Relaxed structures from a DFT study of the As vacancy at the Ga core of the 30° Shockley partial in GaAs (F-43m)

They can include metastable forms and reference structures, such as a clean host or a free molecule. Learned potentials proposed many of the starting structures, and made any amorphous part.

The defect in the dipole's cell (As287Ga288, charge -1), relaxed in r2SCAN:
575
Lattice="21.4436 -19.6645 0.9696 20.3312 19.6645 -0.8532 0 0 16.0337" pbc="T T T"
As 12.489 9.421 -0.338
Ga 28.723 10.229 -0.305
As 17.203 6.137 -0.173
As 24.167 6.114 -0.154
Ga 26.476 6.92 -0.214
As 19.492 9.396 -0.161
As 26.433 9.378 -0.221
Ga 14.825 10.229 -0.221
Ga 21.811 10.203 -0.162
As 14.841 12.689 -0.194
Ga 24.115 13.473 -0.159
As 21.943 2.848 -0.059
Ga 17.275 3.685 -0.107
Ga 24.257 3.658 -0.083
Ga 19.527 6.941 -0.146
As 21.804 12.66 -0.128
Ga 17.175 13.495 -0.13
As 24.133 15.929 -0.084
As 17.231 15.95 -0.049
Ga 19.565 16.776 -0.027
As 12.977 -0.45 0.147
As 19.764 -0.408 0.084
Ga 15.226 0.419 0.064
Ga 22.082 0.395 0.077
As 17.572 -3.674 0.218
As 24.583 -3.651 0.238
Ga 19.88 -2.859 0.192
As 27.048 -0.34 0.154
Ga 29.585 0.567 0.198
Ga 12.991 -2.912 0.288
Ga 26.911 -2.797 0.3
As 29.283 -6.921 0.434
Ga 10.73 -6.3 0.461
As 10.758 -3.89 0.471
As 8.391 -7.001 0.583
Ga 31.558 -5.924 0.594
As 31.495 -3.385 0.624
Ga 6.096 -2.901 0.712
Ga 33.913 -2.745 0.877
As 6.134 -0.425 0.854
Ga 3.892 0.442 0.958
As 41.198 -0.424 1.087
Ga 38.903 0.41 1.14
As 33.955 -0.294 1.192
As 4.214 2.885 1.197
Ga 6.577 3.689 1.266
As 6.633 6.146 1.374
Ga 34.483 3.749 1.456
As 34.521 6.195 1.505
As 32.185 3.02 1.616
Ga 8.979 6.936 1.568
Ga 29.904 7.01 1.647
Ga 11.319 10.276 1.635
As 11.431 2.814 1.689
As 13.691 6.138 1.734
As 29.89 9.448 1.677
As 9.582 -0.616 1.761
Ga 27.751 3.629 1.841
Ga 13.749 3.681 1.808
As 27.64 6.104 1.777
Ga 16.022 6.952 1.815
As 15.999 9.409 1.794
As 22.967 9.384 1.838
Ga 18.326 10.217 1.841
Ga 25.278 10.192 1.794
As 25.264 12.647 1.826
As 25.429 2.837 1.914
As 18.449 2.86 1.921
Ga 20.767 3.667 1.927
As 20.691 6.122 1.866
Ga 23.008 6.928 1.851
As 18.333 12.673 1.874
Ga 20.654 13.486 1.887
Ga 23.017 16.772 1.949
Ga 25.64 0.375 2.031
Ga 31.601 0.619 1.972
As 20.7 15.943 1.968
As 16.296 -0.408 2.123
As 23.298 -0.414 2.072
Ga 11.768 0.4 2.079
Ga 18.601 0.411 2.083
As 18.721 -16.789 2.184
Ga 21.031 -15.958 2.16
As 21.099 -13.503 2.242
As 21.055 -3.678 2.204
Ga 16.416 -2.862 2.223
Ga 23.372 -2.865 2.213
Ga 16.49 -12.664 2.292
Ga 23.418 -12.684 2.259
As 16.5 -10.213 2.323
As 23.443 -10.229 2.294
Ga 18.809 -9.4 2.287
Ga 25.767 -9.412 2.345
As 25.763 -6.958 2.33
As 18.792 -6.946 2.276
Ga 14.157 -6.151 2.348
Ga 21.106 -6.131 2.266
As 14.121 -3.696 2.308
As 28.041 -3.691 2.334
Ga 28.09 -6.133 2.412
Ga 9.555 -3.006 2.403
As 30.445 -10.253 2.503
Ga 11.876 -9.434 2.452
As 11.862 -6.99 2.487
As 32.772 -6.909 2.567
Ga 7.232 -6.2 2.605
As 7.249 -3.754 2.662
Ga 30.21 -2.478 2.677
Ga 7.489 0.417 2.742
Ga 35.112 -6.12 2.762
As 35.152 -3.663 2.832
Ga 37.506 -2.877 2.925
As 2.818 -0.426 2.967
Ga 0.528 0.418 3.021
As 37.684 -0.416 3.093
Ga 35.374 0.399 3.128
As 7.795 2.829 3.26
As 35.602 2.869 3.414
Ga 33.363 6.977 3.53
Ga 10.172 3.591 3.615
Ga 31.01 3.821 3.609
As 10.163 6.076 3.605
As 31.037 6.244 3.642
As 28.902 2.569 3.727
Ga 12.493 6.941 3.712
As 12.488 9.416 3.666
Ga 28.736 10.224 3.705
As 17.195 6.129 3.835
As 24.175 6.11 3.849
Ga 26.487 6.924 3.78
As 19.491 9.394 3.846
As 26.438 9.383 3.786
Ga 14.82 10.235 3.784
Ga 21.811 10.206 3.846
As 14.832 12.699 3.808
Ga 24.129 13.482 3.848
Ga 29.209 -0.305 3.881
As 21.939 2.848 3.94
As 14.936 2.86 3.857
Ga 24.25 3.649 3.898
Ga 17.266 3.674 3.905
Ga 19.521 6.938 3.862
As 21.814 12.665 3.879
Ga 17.166 13.499 3.878
As 24.176 15.944 3.921
As 17.213 15.956 3.959
Ga 19.543 16.777 3.982
As 26.731 -0.471 4.08
As 19.798 -0.414 4.077
Ga 15.07 0.415 4.096
Ga 22.106 0.397 4.054
As 22.174 -16.785 4.159
Ga 17.565 -15.963 4.201
Ga 24.503 -15.954 4.178
As 17.582 -3.686 4.225
Ga 19.888 -2.867 4.198
As 12.741 -0.43 4.202
As 17.628 -13.505 4.279
As 24.576 -13.5 4.267
Ga 19.937 -12.686 4.254
Ga 26.909 -12.686 4.338
As 19.955 -10.231 4.289
Ga 15.341 -9.414 4.34
Ga 22.271 -9.418 4.294
As 15.326 -6.962 4.336
As 22.253 -6.967 4.283
Ga 24.574 -6.165 4.318
Ga 17.63 -6.139 4.281
As 24.496 -3.722 4.256
Ga 12.942 -2.88 4.301
Ga 26.802 -2.914 4.282
As 13.042 -10.247 4.42
As 26.944 -10.227 4.363
As 29.29 -6.944 4.443
Ga 29.278 -9.409 4.483
Ga 10.669 -6.138 4.479
As 10.637 -3.657 4.496
As 31.655 -3.619 4.491
As 8.382 -6.991 4.595
Ga 31.62 -6.081 4.554
Ga 32.046 0.611 4.619
Ga 6.164 -2.902 4.715
As 6.408 -0.437 4.813
Ga 34.005 -2.839 4.854
Ga 4.078 0.415 4.93
As 34.228 -0.394 5.136
As 41.102 -0.42 5.101
Ga 38.797 0.414 5.151
As 4.243 2.872 5.196
Ga 6.592 3.677 5.261
Ga 34.466 3.734 5.43
As 6.643 6.137 5.371
As 32.188 2.925 5.529
As 34.514 6.179 5.514
Ga 8.984 6.93 5.571
As 11.391 2.791 5.722
Ga 27.743 3.543 5.7
As 27.645 6.044 5.745
As 13.679 6.12 5.749
Ga 29.9 6.983 5.673
As 29.887 9.426 5.694
Ga 11.328 10.251 5.654
Ga 13.731 3.656 5.827
Ga 16.013 6.942 5.823
Ga 23.008 6.923 5.849
As 15.994 9.402 5.798
As 22.964 9.379 5.845
Ga 18.323 10.212 5.846
Ga 25.276 10.186 5.8
As 25.256 12.64 5.84
As 25.41 2.823 5.902
As 18.453 2.859 5.927
Ga 20.77 3.665 5.932
As 20.691 6.12 5.872
As 18.333 12.67 5.875
Ga 20.655 13.487 5.889
Ga 23.021 16.779 5.941
As 20.704 15.944 5.962
As 16.318 -0.415 6.072
As 23.236 -0.433 6.087
As 30.306 -0.447 6.095
Ga 18.617 0.409 6.054
Ga 25.548 0.371 6.053
As 18.697 -16.789 6.193
Ga 21.015 -15.96 6.171
As 21.033 -3.691 6.224
Ga 16.415 -2.869 6.217
Ga 23.345 -2.883 6.236
As 21.09 -13.504 6.251
Ga 16.484 -12.676 6.298
Ga 23.41 -12.681 6.269
As 16.492 -10.223 6.336
As 23.442 -10.227 6.302
Ga 18.8 -9.409 6.299
As 18.78 -6.955 6.291
As 25.77 -6.96 6.337
Ga 14.159 -6.161 6.341
Ga 21.093 -6.144 6.281
As 14.121 -3.706 6.285
As 28.087 -3.677 6.322
Ga 11.635 0.39 6.277
Ga 11.871 -9.45 6.424
Ga 25.77 -9.414 6.357
As 11.862 -7.005 6.427
Ga 28.099 -6.127 6.419
Ga 30.454 -2.858 6.449
As 30.449 -10.263 6.511
As 32.785 -6.946 6.593
Ga 7.225 -6.213 6.624
Ga 9.522 -3.004 6.621
As 7.222 -3.771 6.709
Ga 35.117 -6.134 6.783
As 35.161 -3.671 6.875
Ga 37.506 -2.87 6.947
As 2.847 -0.417 6.899
Ga 7.349 0.436 6.943
Ga 0.549 0.419 6.965
As 37.623 -0.405 7.148
Ga 35.301 0.455 7.23
As 9.519 -0.61 7.253
As 7.757 2.855 7.289
As 35.566 2.905 7.431
Ga 33.361 6.984 7.539
Ga 10.15 3.607 7.639
Ga 31.086 3.678 7.603
As 10.155 6.084 7.619
As 31.07 6.147 7.636
Ga 12.491 6.936 7.728
As 12.493 9.406 7.686
Ga 28.724 10.214 7.708
As 28.813 2.851 7.798
As 17.201 6.137 7.844
Ga 26.486 6.884 7.761
As 26.437 9.351 7.779
Ga 14.826 10.223 7.794
As 14.846 12.685 7.818
As 21.938 2.843 7.948
As 14.958 2.86 7.867
Ga 24.253 3.647 7.906
Ga 17.276 3.684 7.911
As 24.168 6.102 7.852
Ga 19.526 6.94 7.87
As 19.488 9.396 7.856
Ga 21.807 10.202 7.853
As 21.799 12.66 7.889
Ga 17.178 13.494 7.883
Ga 24.11 13.474 7.856
As 24.128 15.931 7.932
Ga 28.98 0.413 7.952
As 17.237 15.951 7.961
Ga 19.567 16.779 7.986
As 19.751 -0.415 8.096
As 26.696 -0.438 8.079
Ga 15.231 0.42 8.085
Ga 22.063 0.391 8.076
As 22.18 -16.786 8.155
Ga 17.551 -15.963 8.214
Ga 24.51 -15.958 8.174
As 17.562 -3.683 8.238
Ga 19.869 -2.868 8.213
As 12.98 -0.451 8.166
As 17.623 -13.504 8.29
As 24.579 -13.504 8.266
Ga 19.935 -12.686 8.264
Ga 26.915 -12.698 8.34
As 19.96 -10.229 8.297
Ga 15.33 -9.414 8.35
Ga 22.276 -9.412 8.303
As 15.309 -6.959 8.348
As 22.266 -6.958 8.29
Ga 17.616 -6.138 8.293
Ga 24.588 -6.146 8.321
As 24.544 -3.694 8.252
Ga 12.99 -2.914 8.306
Ga 26.873 -2.884 8.282
As 13.022 -10.226 8.429
As 26.946 -10.237 8.371
Ga 29.28 -9.418 8.49
As 29.29 -6.95 8.452
Ga 10.728 -6.305 8.477
As 10.758 -3.894 8.488
As 31.654 -3.635 8.521
As 8.391 -7.013 8.599
Ga 31.625 -6.101 8.573
Ga 6.092 -2.899 8.728
Ga 34 -2.813 8.89
As 6.129 -0.424 8.868
Ga 3.885 0.442 8.971
As 41.186 -0.42 9.086
Ga 38.887 0.414 9.126
As 34.143 -0.363 9.247
As 4.212 2.883 9.214
Ga 6.576 3.687 9.284
As 6.632 6.143 9.393
Ga 34.476 3.747 9.485
As 34.52 6.191 9.526
As 32.183 2.988 9.643
Ga 8.978 6.931 9.588
As 11.433 2.814 9.708
Ga 29.919 6.978 9.651
As 29.894 9.424 9.686
Ga 11.327 10.251 9.67
As 9.581 -0.617 9.779
Ga 13.75 3.684 9.831
Ga 27.697 3.664 9.832
As 13.689 6.142 9.762
As 27.632 6.121 9.781
Ga 16.022 6.953 9.834
As 15.996 9.411 9.815
Ga 25.28 10.182 9.794
As 25.263 12.641 9.834
As 25.4 2.843 9.929
As 18.455 2.859 9.94
Ga 20.775 3.663 9.946
As 20.695 6.118 9.881
Ga 23.013 6.921 9.863
As 22.968 9.378 9.85
Ga 18.324 10.218 9.859
As 18.328 12.676 9.894
Ga 20.65 13.488 9.905
As 30.043 -0.42 10.01
As 20.694 15.946 9.987
Ga 23.012 16.773 9.967
As 16.306 -0.408 10.146
As 23.239 -0.425 10.097
Ga 11.769 0.4 10.097
Ga 18.617 0.41 10.111
Ga 25.54 0.392 10.075
As 18.71 -16.788 10.193
Ga 21.024 -15.96 10.173
As 21.051 -3.683 10.224
Ga 16.416 -2.862 10.244
Ga 23.369 -2.876 10.237
As 21.096 -13.504 10.257
Ga 16.49 -12.669 10.311
Ga 23.417 -12.685 10.275
As 16.498 -10.217 10.341
As 23.444 -10.229 10.31
Ga 18.806 -9.403 10.304
As 25.766 -6.959 10.343
As 18.788 -6.95 10.294
Ga 21.101 -6.136 10.285
As 14.121 -3.698 10.325
As 28.054 -3.686 10.342
Ga 25.769 -9.414 10.362
Ga 14.156 -6.154 10.365
Ga 28.094 -6.139 10.427
Ga 9.554 -3.007 10.418
Ga 30.373 -2.825 10.418
Ga 32.172 0.656 10.38
As 30.446 -10.26 10.525
Ga 11.875 -9.441 10.466
As 11.861 -6.996 10.502
As 32.79 -6.944 10.611
Ga 7.231 -6.201 10.616
As 7.246 -3.755 10.676
Ga 35.129 -6.147 10.788
Ga 7.485 0.417 10.758
As 35.183 -3.692 10.873
Ga 37.534 -2.889 10.951
As 2.81 -0.424 10.979
Ga 0.518 0.42 11.031
As 37.783 -0.435 11.131
Ga 35.505 0.375 11.201
As 7.795 2.829 11.277
As 35.61 2.863 11.439
Ga 10.172 3.591 11.633
As 10.163 6.077 11.626
Ga 33.38 6.994 11.554
Ga 31.097 3.845 11.671
As 31.056 6.263 11.666
Ga 12.49 6.949 11.743
As 12.482 9.429 11.713
Ga 28.739 10.227 11.708
As 28.856 2.865 11.829
Ga 26.478 6.944 11.795
As 26.437 9.397 11.795
Ga 14.82 10.232 11.811
As 14.828 12.694 11.847
As 14.94 2.86 11.875
Ga 17.271 3.675 11.924
Ga 24.254 3.654 11.94
As 17.199 6.13 11.853
As 24.176 6.113 11.869
Ga 19.525 6.937 11.879
As 19.493 9.394 11.862
Ga 21.814 10.204 11.861
As 21.814 12.664 11.893
Ga 17.164 13.495 11.905
Ga 24.13 13.478 11.86
As 24.175 15.941 11.935
Ga 28.944 0.392 12.046
As 21.946 2.849 11.968
As 17.209 15.95 11.998
Ga 19.541 16.775 12.009
As 19.819 -0.409 12.115
As 26.665 -0.421 12.128
Ga 15.074 0.416 12.115
Ga 22.135 0.401 12.12
As 22.17 -16.783 12.173
Ga 17.568 -15.961 12.221
Ga 24.501 -15.953 12.193
As 17.59 -3.68 12.243
Ga 19.897 -2.862 12.222
As 12.744 -0.428 12.219
As 17.636 -13.501 12.297
As 24.577 -13.497 12.284
Ga 19.944 -12.68 12.271
As 19.964 -10.222 12.305
Ga 22.28 -9.405 12.311
As 22.268 -6.951 12.298
Ga 17.636 -6.133 12.3
Ga 24.59 -6.137 12.332
As 24.544 -3.686 12.267
Ga 12.943 -2.878 12.317
Ga 26.868 -2.865 12.316
Ga 26.91 -12.682 12.355
As 13.051 -10.233 12.438
As 26.946 -10.221 12.381
Ga 15.35 -9.405 12.358
As 15.331 -6.955 12.354
Ga 29.28 -9.399 12.499
As 29.296 -6.928 12.46
Ga 10.67 -6.136 12.493
As 10.637 -3.655 12.511
As 31.645 -3.573 12.503
As 8.383 -6.988 12.603
Ga 31.623 -6.05 12.571
Ga 6.162 -2.901 12.729
As 6.403 -0.436 12.828
Ga 34.027 -2.84 12.88
Ga 4.072 0.417 12.945
Ga 32.27 0.644 12.859
As 41.13 -0.423 13.133
As 34.402 -0.427 13.234
Ga 38.838 0.416 13.2
As 4.241 2.874 13.211
Ga 6.592 3.68 13.276
As 6.644 6.142 13.388
Ga 34.505 3.759 13.467
As 34.539 6.203 13.536
As 32.23 2.987 13.627
Ga 8.985 6.939 13.588
As 11.391 2.791 13.738
Ga 29.907 7.029 13.688
As 29.891 9.463 13.706
Ga 11.308 10.309 13.69
Ga 13.732 3.656 13.844
Ga 27.706 3.692 13.822
As 13.681 6.12 13.768
As 27.631 6.148 13.793
Ga 16.016 6.942 13.842
As 15.997 9.401 13.82
Ga 25.277 10.189 13.818
As 18.458 2.861 13.946
As 20.695 6.122 13.89
Ga 23.011 6.927 13.874
As 22.966 9.382 13.861
Ga 18.327 10.21 13.865
As 25.258 12.642 13.855
As 18.336 12.667 13.898
Ga 20.658 13.484 13.908
As 30.297 -0.305 14.006
As 25.421 2.847 13.954
Ga 20.775 3.668 13.959
As 20.707 15.942 13.984
Ga 23.024 16.776 13.959
As 16.322 -0.412 14.09
Ga 18.622 0.411 14.08
As 18.706 -16.784 14.213
Ga 21.021 -15.955 14.189
As 21.063 -3.671 14.24
Ga 16.42 -2.864 14.234
As 23.321 -0.402 14.159
Ga 25.672 0.4 14.204
As 21.096 -13.498 14.269
Ga 16.504 -12.658 14.317
Ga 23.416 -12.672 14.287
As 23.45 -10.215 14.319
Ga 18.815 -9.394 14.316
As 18.797 -6.94 14.308
Ga 21.111 -6.125 14.298
As 14.125 -3.699 14.302
Ga 23.382 -2.855 14.258
Ga 11.633 0.39 14.292
As 16.507 -10.207 14.354
Ga 11.879 -9.431 14.44
Ga 25.776 -9.395 14.373
As 11.867 -6.99 14.442
As 25.78 -6.937 14.351
Ga 14.164 -6.151 14.358
Ga 28.105 -6.094 14.432
As 28.09 -3.636 14.355
Ga 30.412 -2.729 14.436
As 30.446 -10.249 14.529
Ga 7.227 -6.212 14.636
Ga 9.522 -3.003 14.636
As 32.744 -6.86 14.654
As 7.223 -3.77 14.722
Ga 35.102 -6.122 14.817
As 35.123 -3.667 14.928
As 2.856 -0.419 14.923
Ga 37.485 -2.871 14.982
Ga 0.562 0.42 14.997
Ga 7.346 0.437 14.958
As 37.67 -0.411 15.203
As 9.517 -0.609 15.268
Ga 35.357 0.436 15.327
As 7.756 2.856 15.304
As 35.597 2.899 15.458
As 10.154 6.088 15.634
Ga 33.384 7.024 15.556
Ga 10.149 3.609 15.654
Ga 31.094 3.819 15.658
As 31.081 6.251 15.658
Ga 12.488 6.946 15.739
As 28.859 2.912 15.815
As 14.958 2.858 15.881
As 22.184 -16.784 16.175
Ga 17.57 -15.956 16.239
Ga 24.514 -15.954 16.192
As 17.635 -13.496 16.31
As 24.583 -13.498 16.283
Ga 19.945 -12.676 16.282
As 19.971 -10.217 16.315
Ga 22.287 -9.395 16.321
As 22.286 -6.937 16.307
Ga 17.626 -6.127 16.308
Ga 24.611 -6.111 16.341
Ga 26.918 -12.688 16.356
As 13.037 -10.195 16.446
As 26.95 -10.224 16.387
Ga 15.344 -9.394 16.366
As 15.319 -6.943 16.364
Ga 29.283 -9.395 16.505
